Relaxed surfaces of W5Mo4S30 (P3)

Miller indices refer to the conventional cell with roughly a = 9.4 Å, c = 11.2 Å. A slab's termination, or an adsorbate's site, needn't be the most stable one. Unless it was free, the lattice is the bulk crystal's, which may come from another functional.

A (0001) slab (4 Mo, 30 S and 5 W atoms), relaxed in r2SCAN+rVV10 with the first 12 atoms held:
39
Lattice="9.3442 0 0 -4.6721 8.0923 0 0 0 22.8965" pbc="T T F"
S 2.454 0.021 9.56
S 8.099 2.114 9.56
S 3.464 5.957 9.56
S 0.015 1.803 12.412
S 3.114 1.806 12.397
S 6.223 1.794 12.397
S -1.557 4.502 12.396
S 1.552 4.493 12.396
S 4.679 4.493 12.397
S -3.118 7.177 12.412
S 0.005 7.19 12.396
S 3.103 7.204 12.412
S 1.221 2.139 7.321
S -3.431 5.966 7.321
S 2.21 8.08 7.321
S 2.909 1.666 8.398
S 6.447 1.686 8.398
S 4.66 4.741 8.398
S 0.021 3.337 8.489
S -1.793 6.405 8.489
S 1.772 6.442 8.489
W 0 0 13.984
W 6.22 0.002 13.986
Mo -1.558 2.701 13.976
W 1.564 2.704 13.986
W 4.672 2.697 13.979
Mo 0 5.395 13.981
Mo 3.112 5.393 13.976
W 6.232 5.386 13.986
Mo -1.554 8.091 13.976
S 0.003 1.801 15.559
S 3.119 1.798 15.559
S 6.227 1.802 15.559
S -1.556 4.494 15.559
S 1.558 4.498 15.559
S 4.67 4.492 15.559
S -3.114 7.19 15.559
S -0.002 7.193 15.559
S 3.111 7.194 15.559

A (0001) slab (8 Mo, 60 S and 10 W atoms), relaxed in r2SCAN+rVV10 with the first 48 atoms held:
78
Lattice="9.3442 0 0 -4.6721 8.0923 0 0 0 33.8788" pbc="T T F"
S -0.016 1.804 10.485
S 3.121 1.793 10.498
S 6.231 1.806 10.498
S -1.552 4.492 10.5
S 1.558 4.502 10.5
S 4.665 4.493 10.498
S -3.101 7.204 10.485
S -0.006 7.19 10.5
S 3.118 7.176 10.485
S 6.893 0.027 13.331
S 1.249 2.11 13.331
S 5.875 5.956 13.331
S 2.92 1.683 14.427
S 6.427 1.688 14.427
S 0.002 3.314 14.424
S 4.669 4.722 14.427
S -1.803 6.433 14.424
S 1.801 6.437 14.424
S 2.454 0.021 15.521
S 8.099 2.114 15.521
S 3.464 5.957 15.521
S 0.015 1.803 18.373
S 3.114 1.806 18.358
S 6.223 1.794 18.358
S -1.557 4.502 18.357
S 1.552 4.493 18.357
S 4.679 4.493 18.358
S -3.118 7.177 18.373
S 0.005 7.19 18.357
S 3.103 7.204 18.373
W 0 0 19.923
Mo 3.123 0 19.913
W 6.22 0 19.932
Mo -1.562 2.705 19.913
W 1.562 2.705 19.932
W 4.672 2.697 19.922
W -3.11 5.387 19.932
Mo 0 5.395 19.923
Mo 3.111 5.387 19.913
S -0.016 1.804 21.472
S 3.121 1.793 21.486
S 6.231 1.806 21.486
S -1.552 4.492 21.488
S 1.558 4.502 21.488
S 4.665 4.493 21.486
S -3.101 7.204 21.472
S -0.006 7.19 21.488
S 3.118 7.176 21.472
S 0.003 1.8 7.337
S 3.114 1.806 7.337
S 6.223 1.794 7.337
S -1.561 4.503 7.337
S 1.553 4.489 7.337
S 4.679 4.492 7.337
S -3.115 7.19 7.337
S 0.008 7.193 7.337
S 3.112 7.195 7.337
W 0 0 8.913
Mo 3.123 0.002 8.908
W 1.558 2.701 8.923
W 4.672 2.697 8.917
Mo 7.781 2.703 8.908
W -3.112 5.392 8.923
Mo 0 5.395 8.916
Mo 3.113 5.387 8.908
W 1.554 8.091 8.923
S 6.928 0.251 24.489
S 1.426 1.967 24.489
S 5.663 5.874 24.489
S 0.291 3.322 25.545
S -1.941 6.18 25.545
S 1.65 6.683 25.545
S 3.042 1.403 25.635
S 6.608 1.933 25.635
S 4.366 4.756 25.635
S -1.022 2.262 26.725
S 3.225 6.076 26.725
S -2.202 7.847 26.725
